Relaxed structures: amorphous SiO2/HfO2 with an oxide layer of 75% Cs and 25% Sm

Each slab has the added oxide between SiO2 below and HfO2 above. Learned potentials melted, quenched and relaxed it. DFT then relaxed only its middle, for up to 12 steps.

A slab (Cs6Hf24O102Si24Sm2), relaxed in r2SCAN:
158
Lattice="10.5 0 0 0 10.5 0 0 0 30" pbc="T T F"
O 7.074 5.351 5.212
O 8.519 3.264 5.282
O 4.987 6.878 5.372
O 9.658 9.838 5.403
O 0.181 1.954 5.551
O 5.812 2.971 5.65
O 0.359 4.674 5.563
O 2.232 6.563 5.641
O 10.15 7.222 5.574
O 3.707 4.437 5.686
O 7.643 7.976 5.652
Si 7.146 3.866 5.88
Si 6.57 6.749 5.862
Si 9.993 3.36 5.974
Si 3.713 6.039 6.034
Si 0.732 6.16 6.143
Si 9.18 8.419 6.079
Si 0.029 0.477 6.202
O 3.584 1.677 6.295
Si 4.358 3.107 6.383
O 1.559 10.446 6.411
Si 2.772 0.63 7.253
O 7.267 3.893 7.505
O 6.54 6.491 7.45
O 9.779 0.637 7.647
O 9.819 3.483 7.585
O 3.912 6.239 7.638
O 9.44 8.628 7.698
O 0.684 6.24 7.773
O 3.672 9.899 7.855
O 4.418 3.445 7.954
O 2.139 1.494 8.481
Si 8.556 4.02 8.46
Si 5.299 6.483 8.462
Si 9.726 9.904 8.723
O 8.817 5.601 8.783
Si 10.305 6.202 9.133
O 5.262 7.949 9.076
Si 4.289 9.267 9.248
Si 5.196 3.746 9.292
O 5.488 5.289 9.549
O 0.621 10.117 9.558
O 8.405 3.173 9.821
O 8.487 10.071 9.758
Si 1.4 1.039 9.861
O 10.1 7.611 9.92
O 5.119 10.437 9.866
O 0.3 2.172 10.179
O 0.535 5.216 10.2
O 3.123 8.623 10.19
O 5.487 2.847 10.48
O 2.501 0.992 11.035
Si 9.46 2.574 10.954
Si 8.315 10.244 11.392
Si 10.22 7.875 11.541
Sm 5.219 0.968 11.718
O 8.794 1.304 11.688
Si 0.236 5.082 11.816
Si 2.78 8.39 11.76
O 1.187 8.34 11.882
O 9.776 3.774 12.006
O 9.22 9.032 12.023
O 6.914 10.116 12.118
O 9.853 6.422 12.207
O 3.362 6.998 12.358
O 1.611 4.999 12.613
Cs 6.408 6.236 12.552
O 3.318 9.678 12.595
Si 2.502 0.69 12.729
O 1.094 0.788 13.346
O 3.763 1.529 13.289
Si 2.537 6.068 13.522
O 3.666 5.166 14.24
O 1.598 6.954 14.417
Cs 9.601 0.057 15.153
O 6.107 5.494 15.183
Cs 4.981 9.428 15.521
Cs 1.92 2.879 15.642
Si 4.582 5.561 15.658
Cs 6.382 2.522 16.047
O 3.967 6.979 16.113
Cs 8.481 6.898 16.167
Sm 1.756 7.082 16.718
O 4.184 4.428 16.765
O 7.448 9.815 16.756
O 0.569 5.172 16.919
O 0.36 8.889 17.068
O 2.356 0.603 18.645
O 5.621 0.678 18.628
O 9.171 3.293 18.58
O 2.265 3.392 18.602
O 2.529 8.555 18.602
Hf 7.332 9.944 18.643
O 9.354 0.347 18.697
O 5.954 3.355 18.671
O 5.912 5.837 18.73
O 2.386 5.915 18.69
O 5.617 8.649 18.657
Hf 0.516 4.577 18.807
O 9.187 5.856 18.769
Hf 0.7 9.837 18.755
Hf 4.082 4.537 18.853
Hf 7.575 4.503 19.216
Hf 4.042 9.811 19.212
O 7.806 8.289 19.797
Hf 5.824 7.222 20.144
O 0.446 8.314 20.053
Hf 9.319 1.854 20.16
Hf 2.245 2.024 20.171
Hf 5.812 1.987 20.226
Hf 2.365 7.198 20.221
O 0.485 3.064 20.347
O 4.055 3.106 20.339
Hf 9.337 7.108 20.292
O 0.596 0.57 20.646
O 7.488 0.592 20.573
O 7.594 3.111 20.621
O 0.605 5.822 20.626
O 4.087 5.853 20.594
O 4.062 8.376 20.629
O 4.054 0.619 20.725
O 7.537 5.886 20.75
O 2.308 1.743 22.335
O 5.813 1.739 22.335
O 9.31 1.742 22.338
O 2.307 6.993 22.337
O 5.812 6.99 22.332
O 9.313 6.991 22.332
O 2.311 4.464 22.532
O 5.811 4.462 22.525
O 9.312 4.462 22.534
O 2.31 9.715 22.534
O 5.812 9.711 22.528
O 9.31 9.714 22.529
Hf 0.559 0.329 22.821
Hf 4.061 0.327 22.817
Hf 7.561 0.329 22.819
Hf 0.561 5.579 22.82
Hf 4.061 5.578 22.816
Hf 7.562 5.577 22.815
Hf 2.311 2.991 23.921
Hf 5.811 2.992 23.918
Hf 9.31 2.991 23.924
Hf 2.31 8.242 23.922
Hf 5.811 8.24 23.918
Hf 9.31 8.24 23.918
O 0.56 1.697 24.295
O 4.06 1.695 24.29
O 7.561 1.696 24.294
O 0.561 4.139 24.348
O 4.062 4.137 24.343
O 7.557 4.139 24.345
O 0.558 6.946 24.295
O 4.063 6.944 24.291
O 7.562 6.946 24.288
O 0.558 9.389 24.346
O 4.062 9.386 24.345
O 7.559 9.388 24.345

A slab (Cs6Hf24O102Si24Sm2), relaxed in r2SCAN:
158
Lattice="10.5 0 0 0 10.5 0 0 0 30" pbc="T T F"
O 1.726 0.815 5.163
O 8.563 4.352 5.217
O 8.873 7.211 5.297
O 9.904 9.843 5.285
O 4.494 1.259 5.362
O 7.326 1.817 5.487
O 9.898 2.016 5.522
O 2.766 3.223 5.545
Si 0.227 0.651 5.826
O 5.592 3.574 5.769
O 6.58 5.995 5.826
Si 2.967 1.622 5.856
Si 8.563 2.838 5.903
Si 8.208 5.837 5.873
Si 5.797 2.002 6.03
O 1.761 5.754 6.049
Si 9.53 8.482 6.112
Si 2.728 4.519 6.498
Si 5.654 4.928 6.634
O 0.451 7.987 6.666
O 4.114 5.325 6.76
Si 1.43 6.865 7.2
O 8.553 8.902 7.326
O 0.432 0.506 7.441
O 2.876 1.287 7.45
O 8.64 5.703 7.444
O 8.455 3.114 7.517
O 5.712 1.647 7.601
O 2.737 7.598 7.831
O 2.188 3.916 7.914
O 6.353 4.644 8.081
Si 7.969 4.474 8.291
Si 1.719 0.686 8.425
O 0.811 6.047 8.452
O 6.681 10.021 8.743
Si 8.082 9.222 8.823
Si 6.21 1.03 9.045
O 2.506 9.925 9.018
Si 1.711 4.862 9.172
Si 2.323 8.366 9.271
O 7.742 7.813 9.553
O 1.237 1.537 9.709
O 7.362 2.032 9.688
O 9.23 9.97 9.669
O 8.423 4.673 9.788
O 0.749 8.259 9.804
O 3.07 5.391 9.897
O 5.297 0.694 10.37
O 0.856 4.235 10.414
O 3.225 7.891 10.512
Si 10.184 9.101 10.683
Si 0.608 1.334 11.195
Si 8.013 2.114 11.193
Si 3.168 6.397 11.22
Si 7.632 7.846 11.176
O 9.624 2.001 11.252
Si 8.204 5.027 11.339
O 0.466 10.232 11.536
O 7.267 6.322 11.64
O 9.174 8.253 11.638
O 6.58 8.981 11.602
Si 5.947 0.007 11.797
Cs 4.524 3.204 11.811
O 7.652 3.585 11.901
Si 0.637 4.993 11.873
O 1.634 6.267 11.888
O 9.601 5.464 11.965
O 7.306 0.959 12.06
O 1.632 1.849 12.316
O 4.275 6.144 12.266
O 4.928 0.087 12.958
O 0.758 4.056 13.163
Cs 2.661 9.286 13.397
Si 1.616 2.761 13.731
O 3.063 3.235 14.177
O 0.918 2.002 14.952
Cs 8.54 2.736 15.004
Cs 5.103 5.693 14.958
O 5.265 2.184 16.09
Sm 2.858 2.558 16.465
Cs 5.619 9.888 16.51
Cs 0.679 9.657 16.726
O 7.289 4.345 16.958
O 3.063 0.622 17.324
O 3.971 4.354 17.336
Hf 5.749 3.299 17.526
O 9.72 2.433 18.941
O 1.977 2.817 18.922
O 7.032 2.409 18.994
Sm 8.499 4.529 19.036
O 9.79 6.478 18.98
O 4.484 2.566 19.089
O 4.478 9.538 19.121
O 7.235 9.707 19.139
O 9.717 9.723 19.095
O 2.015 6.222 19.162
O 4.492 6.295 19.165
O 7.184 6.477 19.153
O 1.96 9.521 19.223
Hf 3.273 0.779 19.353
Hf 3.28 4.526 19.385
Hf 8.561 0.908 19.595
Hf 8.537 7.981 19.598
Hf 3.313 7.889 19.681
Hf 0.644 2.711 20.532
Hf 0.591 6.183 20.622
Hf 5.847 2.633 20.723
O 10.075 4.429 20.691
Hf 5.91 6.173 20.672
Hf 0.608 9.691 20.715
Hf 5.868 9.659 20.69
O 4.742 4.402 20.789
O 4.741 0.864 20.877
O 9.984 0.945 21.001
O 2.002 0.958 21
O 7.221 4.396 21.026
O 9.976 7.966 21.016
O 2.045 4.402 21.083
O 4.749 7.932 21.082
O 7.268 0.952 21.164
O 1.995 7.904 21.193
O 7.275 7.987 21.187
O 0.865 2.68 22.797
O 6.115 2.68 22.804
O 0.863 6.182 22.799
O 6.113 6.183 22.804
O 0.863 9.68 22.799
O 6.112 9.681 22.805
O 3.394 2.681 22.997
O 8.642 2.682 23.001
O 3.392 6.181 22.998
O 8.64 6.184 23.002
O 3.391 9.681 22.998
O 8.64 9.682 23.001
Hf 2.28 0.931 23.282
Hf 7.529 0.932 23.289
Hf 2.281 4.429 23.282
Hf 7.531 4.432 23.288
Hf 2.279 7.931 23.282
Hf 7.527 7.932 23.291
Hf 4.866 2.68 24.388
Hf 10.118 2.681 24.386
Hf 4.864 6.18 24.388
Hf 10.116 6.182 24.385
Hf 4.863 9.681 24.389
Hf 10.116 9.681 24.385
O 0.911 0.932 24.753
O 3.719 0.932 24.811
O 6.16 0.931 24.761
O 8.971 0.932 24.814
O 0.912 4.429 24.753
O 3.72 4.431 24.812
O 6.16 4.43 24.758
O 8.972 4.434 24.813
O 0.911 7.932 24.756
O 3.718 7.931 24.81
O 6.159 7.931 24.763
O 8.971 7.933 24.814

A slab (Cs6Hf24O102Si24Sm2), relaxed in r2SCAN:
158
Lattice="10.5 0 0 0 10.5 0 0 0 30" pbc="T T F"
O 9.453 1.031 5.207
O 2.692 1.472 5.219
O 0.976 9.902 5.199
O 3.265 4.152 5.442
O 9.105 8.671 5.405
O 3.424 9.337 5.392
O 4.354 6.725 5.465
O 8.498 3.562 5.588
Si 9.963 10.041 5.718
O 0.69 3.065 5.837
Si 2.359 10.477 5.814
O 5.934 4.643 5.877
O 8.193 6.123 5.932
Si 9.647 2.476 6.002
Si 2.338 2.895 5.969
Si 4.397 5.188 6.08
Si 4.208 8.184 6.212
Si 7.524 4.675 6.317
Si 8.807 7.499 6.539
O 5.645 8.907 6.49
O 9.979 10.101 7.34
O 2.252 0.192 7.446
O 10.143 7.243 7.402
O 2.799 2.696 7.526
O 9.347 2.107 7.565
O 3.961 5.355 7.648
O 3.351 7.867 7.565
O 7.769 8.031 7.646
O 7.481 0.161 7.692
Si 6.704 9.219 7.675
O 7.533 4.379 7.903
Si 9.003 0.622 8.122
Si 2.952 1.328 8.39
Si 3.072 6.487 8.4
O 1.5 6.109 8.534
O 4.458 0.77 8.654
Si 0.214 7.048 8.954
O 5.911 9.157 9.052
Si 7.53 4.08 9.487
O 0.467 8.516 9.634
O 9.104 0.806 9.695
O 2.13 1.526 9.75
O 3.803 6.7 9.815
Si 5.016 10.242 9.799
O 6.341 3.073 10.05
O 8.905 3.41 10.032
O 7.245 5.513 10.139
O 10.008 6.193 10.173
O 4.028 9.254 10.665
Si 9.172 1.991 10.797
O 5.857 0.588 10.876
Si 4.437 7.68 10.899
O 6.06 7.646 11.076
Si 1.586 1.264 11.244
Si 0.222 9.068 11.203
Si 6.323 2.073 11.333
O 0.141 1.997 11.488
Si 6.981 6.363 11.461
O 1.45 10.169 11.498
O 9.39 9.743 11.651
O 7.883 1.894 11.848
Si 9.958 6.41 11.841
O 8.361 6.894 12.092
O 0.46 7.695 12.094
O 2.698 1.88 12.254
O 3.917 7.064 12.301
O 3.682 4.42 12.405
O 6.096 5.526 12.532
O 5.323 2.418 12.565
O 10.193 5.287 12.936
Si 3.768 2.898 12.991
Si 4.516 5.697 13.007
Cs 7.406 9.539 13.233
Cs 3.188 9.331 13.796
O 3.491 2.868 14.552
O 4.479 5.862 14.562
Cs 0.608 1.501 15.048
Sm 10.225 5.469 15.299
O 1.652 6.524 15.35
Cs 6.746 2.564 15.735
O 1.61 9.547 15.94
Sm 3.051 4.774 15.967
Cs 6.796 6.639 16.203
O 0.952 3.995 16.532
O 8.893 4.159 16.663
Hf 1.482 7.89 16.804
O 9.921 7.196 16.866
O 4.873 4.156 16.959
Cs 4.072 0.335 17.422
O 3.369 7.369 17.449
Hf 10.085 3.855 18.174
O 0.638 1.859 18.535
O 6.03 2.144 18.605
O 0.812 5.771 18.603
O 5.8 8.732 18.64
O 8.678 9.234 18.624
O 6.064 5.738 18.749
O 0.794 8.838 18.659
Hf 4.931 3.824 18.853
O 8.739 2.274 19.045
Hf 9.775 7.307 18.967
O 3.27 2.781 19.113
Hf 4.574 7.177 19.055
Hf 9.68 0.421 19.179
O 8.894 5.279 19.244
O 3.652 5.296 19.589
O 2.913 0.21 19.987
Hf 1.881 1.969 20.145
Hf 7.049 9.121 20.168
Hf 7.043 1.893 20.265
Hf 1.85 5.677 20.294
Hf 7.252 5.729 20.34
O 3.065 7.586 20.325
O 8.301 7.466 20.373
Hf 1.868 9.14 20.36
O 8.312 0.286 20.579
O 0.909 3.841 20.649
O 0.456 0.292 20.75
O 6.2 3.835 20.69
O 5.857 0.3 20.773
O 0.504 7.296 20.758
O 5.837 7.31 20.82
O 1.781 2.081 22.421
O 7.031 2.08 22.423
O 1.78 5.575 22.419
O 7.03 5.577 22.424
O 1.779 9.08 22.416
O 7.028 9.078 22.422
O 4.503 2.076 22.611
O 9.753 2.083 22.617
O 4.502 5.573 22.616
O 9.751 5.579 22.615
O 4.501 9.074 22.613
O 9.751 9.08 22.617
Hf 0.367 0.331 22.903
Hf 5.618 0.326 22.904
Hf 0.37 3.831 22.905
Hf 5.62 3.825 22.904
Hf 0.365 7.329 22.901
Hf 5.616 7.324 22.904
Hf 3.035 2.074 24.004
Hf 8.283 2.08 24.008
Hf 3.032 5.572 24.005
Hf 8.283 5.577 24.008
Hf 3.029 9.074 24.002
Hf 8.28 9.078 24.007
O 1.737 0.326 24.376
O 4.179 0.325 24.426
O 6.986 0.328 24.379
O 9.428 0.33 24.428
O 1.739 3.829 24.38
O 4.182 3.821 24.43
O 6.989 3.828 24.38
O 9.431 3.831 24.433
O 1.735 7.33 24.372
O 4.176 7.323 24.428
O 6.985 7.331 24.379
O 9.428 7.327 24.43

A slab (Cs6Hf24O102Si24Sm2), relaxed in r2SCAN:
158
Lattice="10.5 0 0 0 10.5 0 0 0 30" pbc="T T F"
O 9.097 1.572 5.189
O 8.231 4.339 5.277
O 7.171 6.848 5.279
O 8.261 9.441 5.334
O 0.413 10.182 5.578
Si 9.341 0.075 5.84
O 5.529 4.785 5.949
O 3.192 10.084 5.93
Si 8.939 3.014 5.981
Si 7.1 5.345 5.959
Si 7.196 8.347 5.967
O 5.653 8.899 5.984
O 5.599 0.946 6.163
O 2.897 3.779 6.402
O 10.487 3.394 6.492
Si 4.717 10.113 6.55
Si 1.708 10.411 6.562
O 1.726 1.472 7
O 7.702 2.66 7.004
Si 4.393 4.19 7.008
Si 1.526 3.075 7.066
Si 6.295 1.896 7.301
O 9.164 0.213 7.458
O 7.541 5.536 7.519
O 7.702 8.119 7.496
O 5.116 2.912 7.703
O 1.435 9.415 7.818
O 4.138 5.215 8.241
O 3.236 7.54 8.225
O 4.487 10.1 8.159
O 6.744 0.899 8.493
Si 7.386 6.855 8.463
O 1.603 3.578 8.599
Si 8.28 0.438 8.778
Si 2.11 8.468 8.94
Si 4.299 6.597 9.018
O 5.848 6.997 8.962
O 8.053 9.559 9.636
O 8.307 6.623 9.749
O 1.003 7.571 9.712
O 8.979 1.439 9.847
Si 4.252 10.184 9.774
Si 1.83 3.842 10.146
O 2.917 9.307 10.058
O 3.843 1.121 10.393
O 3.388 4.139 10.505
O 0.889 5.071 10.63
O 3.958 6.687 10.588
O 5.525 9.585 10.581
O 1.54 2.442 10.882
Si 0.814 6.649 11.033
Si 7.101 9.529 10.951
Si 8.31 6.799 11.361
Si 8.734 1.419 11.475
Si 2.768 1.604 11.545
O 5.832 3.847 11.588
O 9.884 6.942 11.743
O 7.452 8.139 11.736
O 7.461 0.382 11.796
O 8.308 2.93 11.889
Si 4.252 3.967 11.871
O 7.731 5.522 12.169
Si 3.568 6.779 12.164
O 1.927 6.919 12.184
O 9.97 0.821 12.271
O 2.133 0.427 12.412
O 3.694 2.583 12.509
Si 7.197 3.975 12.484
O 3.947 5.277 12.806
O 4.295 7.835 13.076
Si 0.767 0.885 13.332
O 0.972 2.385 13.792
O 6.992 3.727 14.037
Cs 10.228 4.71 14.078
Cs 4.764 0.281 14.167
O 0.63 10.317 14.488
Sm 5.548 7.179 14.898
O 7.442 8.022 15.207
Cs 8.468 0.178 15.364
Cs 1.394 7.973 15.487
Cs 1.95 1.858 16.311
O 6.539 5.704 16.3
Sm 6.947 3.497 16.39
O 4.492 8.467 16.394
O 4.991 2.165 16.648
O 9.442 5.692 16.718
Hf 8.025 7.131 16.899
O 8.865 2.522 17.077
O 9.436 8.585 17.096
Cs 3.842 5.355 17.401
O 6.524 7.76 18.26
Hf 4.864 8.988 18.268
O 6.126 0.191 18.465
O 6.028 3.537 18.534
O 0.818 3.729 18.457
O 0.919 7.151 18.538
O 0.707 0.368 18.558
Hf 4.883 1.788 18.596
Hf 10.156 5.472 18.562
O 8.78 0.228 18.663
O 3.555 0.04 18.758
Hf 9.681 2.102 18.799
Hf 9.958 9.072 18.916
O 8.781 6.886 19.063
O 8.808 4.141 19.265
O 3.648 7.84 19.256
O 3.135 2.326 19.585
Hf 2.009 0.442 20.017
O 3.108 5.33 20.017
Hf 7.349 0.197 20.131
Hf 7.114 3.673 20.18
Hf 1.912 3.797 20.188
Hf 2.102 7.086 20.151
Hf 7.174 7.395 20.174
O 8.37 1.979 20.345
O 8.546 8.994 20.42
O 1.04 9.055 20.493
O 5.867 1.913 20.577
O 0.725 2.01 20.618
O 0.593 5.486 20.613
O 6.354 5.555 20.609
O 5.945 9.025 20.59
O 1.906 0.255 22.269
O 7.158 0.263 22.276
O 1.908 3.759 22.271
O 7.158 3.753 22.276
O 1.908 7.257 22.274
O 7.157 7.257 22.275
O 4.63 0.259 22.465
O 9.879 0.257 22.465
O 4.63 3.756 22.469
O 9.881 3.759 22.467
O 4.631 7.257 22.47
O 9.879 7.258 22.468
Hf 0.495 2.008 22.751
Hf 5.748 2.008 22.761
Hf 0.496 5.509 22.757
Hf 5.745 5.506 22.759
Hf 0.495 9.008 22.755
Hf 5.745 9.009 22.756
Hf 3.159 0.256 23.855
Hf 8.411 0.257 23.86
Hf 3.158 3.755 23.857
Hf 8.411 3.756 23.86
Hf 3.16 7.256 23.858
Hf 8.41 7.257 23.859
O 1.865 2.008 24.224
O 7.116 2.01 24.239
O 1.865 5.508 24.232
O 7.116 5.509 24.232
O 1.865 9.011 24.23
O 7.115 9.011 24.23
O 4.306 2.005 24.283
O 9.559 2.006 24.28
O 4.306 5.506 24.283
O 9.557 5.507 24.283
O 4.306 9.007 24.28
O 9.557 9.008 24.283

A slab (Cs6Hf24O102Si24Sm2), relaxed in r2SCAN:
158
Lattice="10.5 0 0 0 10.5 0 0 0 30" pbc="T T F"
O 8.393 4.509 5.048
O 8.244 7.063 5.038
O 7.973 9.884 5.123
O 0.347 5.81 5.26
O 7.394 2.097 5.391
O 5.726 4.216 5.523
O 3.001 4.612 5.552
Si 9.213 5.822 5.575
O 9.852 1.128 5.727
Si 7.237 3.66 5.827
Si 8.248 0.815 5.899
Si 8.273 8.459 5.88
O 0.649 3.451 5.97
Si 1.443 4.853 6.063
O 4.195 2.248 6.16
Si 4.308 3.884 6.247
O 9.821 8.393 6.316
Si 0.405 1.994 6.607
O 1.873 1.411 6.857
O 1.326 9.439 7.127
Si 3.43 1.327 7.247
O 9.158 5.789 7.202
O 7.431 8.527 7.295
O 7.485 3.846 7.44
O 3.8 10.243 7.352
O 7.784 0.582 7.453
O 1.698 5.361 7.593
Si 0.031 8.687 7.719
O 4.382 4.26 7.851
O 3.086 7.684 7.914
O 10.147 2.132 8.002
Si 2.68 9.255 7.974
Si 8.338 4.94 8.298
Si 7.905 9.722 8.334
Si 1.965 6.646 8.533
O 0.535 7.417 8.59
O 3.798 1.893 8.719
O 9.495 9.501 8.663
Si 4.434 3.32 9.156
O 9.467 4.241 9.238
O 7.473 5.759 9.39
Si 9.861 2.667 9.504
O 5.947 2.907 9.502
O 2.463 9.455 9.606
O 6.976 9.865 9.617
O 8.43 1.945 9.92
O 2.413 6.166 9.992
O 3.668 4.069 10.348
Si 7.069 2.493 10.57
O 0.402 2.447 10.652
O 5.381 5.727 10.841
O 4.59 10.199 10.83
Si 6.97 5.434 10.921
Si 3.731 5.716 10.914
Si 3.38 9.119 10.932
Si 6.207 10.22 11.023
O 3.978 7.648 11.19
O 7.327 3.883 11.373
O 6.542 1.264 11.491
Cs 10.456 5.364 11.835
Cs 9.784 10.168 11.787
O 7.529 6.349 12.095
O 6.704 9.173 12.08
Cs 2.701 2.13 12.237
O 2.464 9.499 12.254
O 3.318 5.445 12.466
Sm 5.734 7.425 12.961
Si 2.557 9.099 13.867
Si 2.839 5.845 14.015
O 2.997 7.52 13.973
O 1.423 5.266 14.332
O 1.064 9.401 14.434
O 6.444 8.38 14.697
O 3.606 9.923 14.72
O 4.119 5.35 14.908
O 9.486 9.416 15.792
Cs 3.686 2.226 15.998
Cs 9.652 6.203 16.02
Hf 7.494 9.286 15.995
Si 0.596 9.483 16.052
Cs 9.49 2.449 16.476
Si 4.408 5.394 16.577
O 6.372 0.247 16.699
O 1.017 0.346 16.792
O 1.393 8.245 16.776
Sm 3.762 8.926 16.792
O 5.763 4.495 16.852
O 4.547 6.972 16.89
O 7.367 7.841 17.193
O 3.138 4.698 17.32
O 1.401 2.608 18.364
O 7.578 2.226 18.464
O 0.402 6.026 18.59
Hf 6.373 0.734 18.686
O 4.993 2.327 18.652
Hf 6.557 3.99 18.69
O 5.108 9.412 18.654
O 2.626 9.526 18.723
Hf 1.792 4.502 18.925
O 8.373 4.68 18.941
O 0.013 9.409 18.936
Hf 1.252 0.678 18.975
O 5.85 5.973 19.03
Hf 6.545 7.849 18.975
Hf 1.373 7.855 19.183
O 2.871 6.498 19.317
O 7.624 9.791 19.306
O 8.286 7.282 19.755
Hf 9.578 5.623 20.199
O 2.834 0.941 20.349
O 3.204 4.131 20.294
Hf 4.401 5.877 20.385
Hf 9.119 9.018 20.371
Hf 3.946 9.578 20.44
O 0.065 0.999 20.513
Hf 4.211 2.399 20.466
O 5.685 4.071 20.671
O 0.61 4.383 20.669
O 5.223 7.847 20.724
O 5.461 0.711 20.781
O 0.062 7.464 20.783
O 2.299 8.528 21.04
O 7.702 8.693 21.895
O 10.019 9.595 22.141
O 9.413 5.496 22.251
O 4.358 6.004 22.395
Hf 0.283 1.034 22.469
O 6.989 2.622 22.504
O 9.696 2.727 22.532
O 6.886 6.069 22.513
O 4.425 9.474 22.519
O 4.375 2.624 22.554
O 1.604 6.097 22.737
Hf 0.934 8.093 22.72
Hf 5.865 4.351 22.89
Hf 5.971 7.884 22.92
Hf 0.533 4.295 22.997
O 1.676 2.438 23.062
Hf 5.772 1.063 23.233
O 1.697 10.041 23.267
Hf 8.547 9.305 23.592
O 6.571 9.832 23.722
Hf 8.458 5.997 23.916
O 9.85 7.73 23.928
O 9.286 0.705 24.031
Hf 3.152 6.099 24.04
Hf 8.326 2.684 24.068
Hf 3.251 2.82 24.201
Hf 3.392 9.446 24.177
O 4.498 4.421 24.43
O 7.219 4.436 24.398
O 4.577 7.712 24.439
O 7.42 7.671 24.418
O 9.694 4.354 24.55
O 2.122 7.855 24.481
O 3.953 0.901 24.625
O 2.021 4.429 24.602
O 6.709 1.741 24.808

A slab (Cs6Hf24O102Si24Sm2), relaxed in r2SCAN:
158
Lattice="10.5 0 0 0 10.5 0 0 0 30" pbc="T T F"
O 4.413 2.258 5.12
O 3.94 5.146 5.17
O 2.058 3.404 5.309
O 4.41 7.723 5.424
O 5.436 10.142 5.511
O 2.868 0.084 5.581
O 1.858 6.798 5.579
O 9.622 7.086 5.628
Si 3.628 3.621 5.654
O 0.536 1.276 5.818
O 7.02 7.79 5.786
Si 4.308 0.776 5.869
Si 3.434 6.524 5.906
O 0.703 9.109 5.999
O 10.113 3.799 6.15
Si 5.616 8.594 6.075
Si 0.883 2.815 6.238
O 7.891 5.193 6.259
Si 0.564 7.515 6.256
Si 1.424 10.497 6.317
Si 8.194 6.815 6.38
Si 8.693 3.921 6.923
O 8.135 2.381 6.971
O 3.928 3.719 7.243
O 4.317 1.161 7.46
O 3.536 6.479 7.516
O 5.439 8.671 7.692
O 1.507 2.741 7.754
O 1.609 0.13 7.939
O 0.491 7.145 7.852
O 6.822 0.281 7.989
O 8.406 7.182 7.96
Si 4.563 2.6 8.197
Si 7.302 1.797 8.255
O 6.127 2.892 8.295
O 8.848 4.271 8.484
Si 1.221 1.483 8.741
O 10.108 1.501 8.813
Si 6.03 9.64 8.842
Si 9.74 7.282 8.899
Si 3.793 6.53 9.097
O 5.385 6.281 9.479
O 3.25 7.99 9.459
O 4.605 10.208 9.548
O 4.09 2.645 9.719
O 7.847 1.728 9.808
O 10.057 8.613 9.814
Si 8.864 4.622 10.027
O 2.993 5.472 10.033
O 9.679 6.047 10.031
O 6.809 9.024 10.102
Si 9.414 1.73 10.235
O 1.754 1.759 10.206
Si 3.527 9.277 10.385
O 7.396 4.839 10.675
O 9.567 3.311 10.812
O 1.948 9.664 10.775
Si 6.07 5.797 10.879
Si 3.152 2.191 10.96
O 9.965 0.495 11.142
Si 0.295 9.45 11.062
Si 3.29 5.082 11.616
O 4.522 8.717 11.578
Si 6.195 8.668 11.629
O 4.964 4.945 11.708
O 2.749 3.54 11.8
O 6.572 7.062 11.755
O 3.662 1.09 11.951
Cs 6.316 1.899 12.541
O 0.129 8.868 12.514
O 2.648 6.008 12.709
O 6.771 9.546 12.786
Cs 10.372 6.096 12.969
Cs 1.065 1.541 13.405
Cs 2.933 8.565 13.922
Cs 8.63 9.195 14.848
O 0.564 1.197 16.232
O 7.283 6.693 16.257
O 8.303 2.918 16.487
O 4.035 7.139 16.465
Cs 3.358 3.679 16.803
O 1.351 8.627 16.754
Hf 5.783 7.401 17.268
Sm 7.996 4.988 17.438
O 5.914 9.469 17.412
O 3.424 10.155 17.427
Hf 9.762 2.191 17.452
O 10.402 4.11 17.649
Hf 1.298 10.465 17.598
Hf 2.78 7.906 17.843
Si 4.891 0.078 18.055
O 5.152 1.704 18.115
O 5.945 5.497 18.307
O 9.834 10.478 18.25
O 9.249 6.758 18.637
O 1.474 1.679 18.718
O 1.723 6.532 18.958
O 4.648 7.486 19.074
O 8.738 2.022 19.264
Hf 0.141 5.228 19.259
O 2.127 9.113 19.44
O 4.892 10.453 19.693
O 3.92 3.763 19.846
O 8.692 4.766 19.9
Hf 9.041 10.454 20.047
Hf 5.034 5.41 20.108
O 7.612 8.986 20.079
Hf 5.063 2.055 20.224
Hf 8.651 7.264 20.445
O 0.75 3.871 20.508
Hf 1.577 2.149 20.61
O 6.326 3.742 20.554
O 10.156 8.829 20.596
Hf 1.536 7.734 20.695
Hf 8.173 3.089 20.809
Sm 5.467 8.666 20.78
O 6.995 1.247 21.1
O 10.471 6.403 21.126
O 6.721 6.545 21.065
O 10.392 1.11 21.162
O 3.377 1.382 21.176
O 3.419 6.587 21.164
O 1.627 2.466 22.788
O 5.128 2.464 22.786
O 8.628 2.464 22.786
O 1.627 7.717 22.796
O 5.126 7.715 22.791
O 8.632 7.714 22.794
O 1.629 5.191 22.988
O 5.128 5.19 22.987
O 8.631 5.189 22.986
O 1.629 10.439 22.985
O 5.13 10.438 22.983
O 8.633 10.437 22.986
Hf 3.38 1.054 23.271
Hf 6.882 1.052 23.27
Hf 10.381 1.054 23.273
Hf 3.379 6.305 23.279
Hf 6.88 6.303 23.277
Hf 10.38 6.305 23.28
Hf 1.628 3.717 24.374
Hf 5.129 3.715 24.372
Hf 8.63 3.715 24.372
Hf 1.629 8.97 24.378
Hf 5.13 8.968 24.375
Hf 8.631 8.967 24.377
O 3.381 2.422 24.742
O 6.879 2.423 24.74
O 10.376 2.421 24.745
O 6.877 7.675 24.745
O 3.378 4.863 24.802
O 6.879 4.863 24.8
O 10.379 4.862 24.802
O 3.385 7.674 24.751
O 10.377 7.672 24.754
O 3.379 10.116 24.798
O 6.881 10.115 24.797
O 10.382 10.114 24.802
